Relaxed structures: In0.8125Ga0.1875As/In0.25Ga0.75As on InP(001)

Each layer is strained to the substrate's lattice, and an alloy is one quasirandom cell.

A superlattice of the two layers (As48Ga22In26), relaxed in r2SCAN:
96
Lattice="8.3226 0 0 0 8.3226 0 0 0 35.3261" pbc="T T T"
In 8.265 4.18 0.821
In 4.219 8.308 0.83
Ga 4.231 4.183 0.865
In 8.246 8.304 0.864
As 2.174 4.164 2.208
As 2.09 0.005 2.324
As 6.159 4.253 2.392
As 6.21 8.218 2.512
In 2.124 2.123 3.844
In 2.111 6.206 3.844
In 6.208 2.111 3.907
Ga 6.198 6.197 3.91
As 8.236 6.224 5.29
As 0.022 2.085 5.38
As 4.234 6.143 5.408
As 4.147 2.178 5.497
Ga 4.172 4.179 6.911
In 8.316 4.178 6.911
In 4.169 8.302 6.915
In 8.312 8.295 6.909
As 2.182 4.176 8.361
As 6.143 4.162 8.374
As 6.233 0.001 8.492
As 2.087 8.317 8.477
In 2.123 2.122 10.007
In 6.206 2.121 10.008
In 2.122 6.208 9.999
In 6.202 6.205 10.001
As 8.317 2.096 11.536
As 0.002 6.222 11.506
As 4.16 6.155 11.627
As 4.174 2.173 11.655
Ga 4.172 4.182 13.08
In 8.309 4.177 13.108
In 4.171 8.308 13.118
In 8.303 8.302 13.08
As 2.196 4.165 14.523
As 2.066 0.003 14.647
As 6.124 4.255 14.578
As 6.247 8.215 14.703
In 6.203 2.113 16.091
Ga 6.195 6.193 16.11
In 2.131 2.125 16.153
In 2.119 6.203 16.155
As 8.2 6.114 17.537
As 8.3 2.2 17.621
As 4.28 6.24 17.671
As 4.199 2.076 17.755
Ga 8.259 4.175 19.046
In 8.262 8.3 18.999
Ga 4.219 4.174 19.067
Ga 4.23 8.305 19.076
As 2.072 4.186 20.312
As 2.163 8.299 20.375
As 6.243 4.156 20.529
As 6.17 0.005 20.593
In 2.091 2.098 21.885
In 2.092 6.225 21.93
Ga 6.23 6.229 21.919
Ga 6.23 2.093 21.955
As 4.238 2.09 23.406
As 8.244 2.081 23.387
As 4.27 6.233 23.385
As 8.215 6.244 23.366
Ga 4.209 4.176 24.741
Ga 8.271 4.177 24.738
Ga 4.21 8.308 24.746
Ga 8.273 8.308 24.742
As 2.089 4.251 26.022
As 2.079 8.233 26.043
As 6.243 0.004 26.171
As 6.23 4.16 26.152
In 2.097 2.092 27.51
Ga 6.231 2.095 27.52
Ga 2.094 6.23 27.492
Ga 6.233 6.231 27.513
As 8.316 6.167 28.845
As 8.218 2.16 28.928
As 4.175 6.246 28.906
As 4.269 2.077 28.987
Ga 4.206 4.177 30.305
Ga 8.27 4.181 30.303
Ga 4.215 8.308 30.324
In 8.273 8.305 30.374
As 2.077 4.152 31.571
As 2.203 0.014 31.703
As 6.235 4.185 31.756
As 6.119 8.31 31.886
In 2.119 2.127 33.225
Ga 6.199 2.124 33.186
In 2.118 6.201 33.178
Ga 6.198 6.207 33.207
As 8.201 2.072 34.605
As 8.226 6.253 34.573
As 4.283 2.201 34.729
As 4.254 6.127 34.698
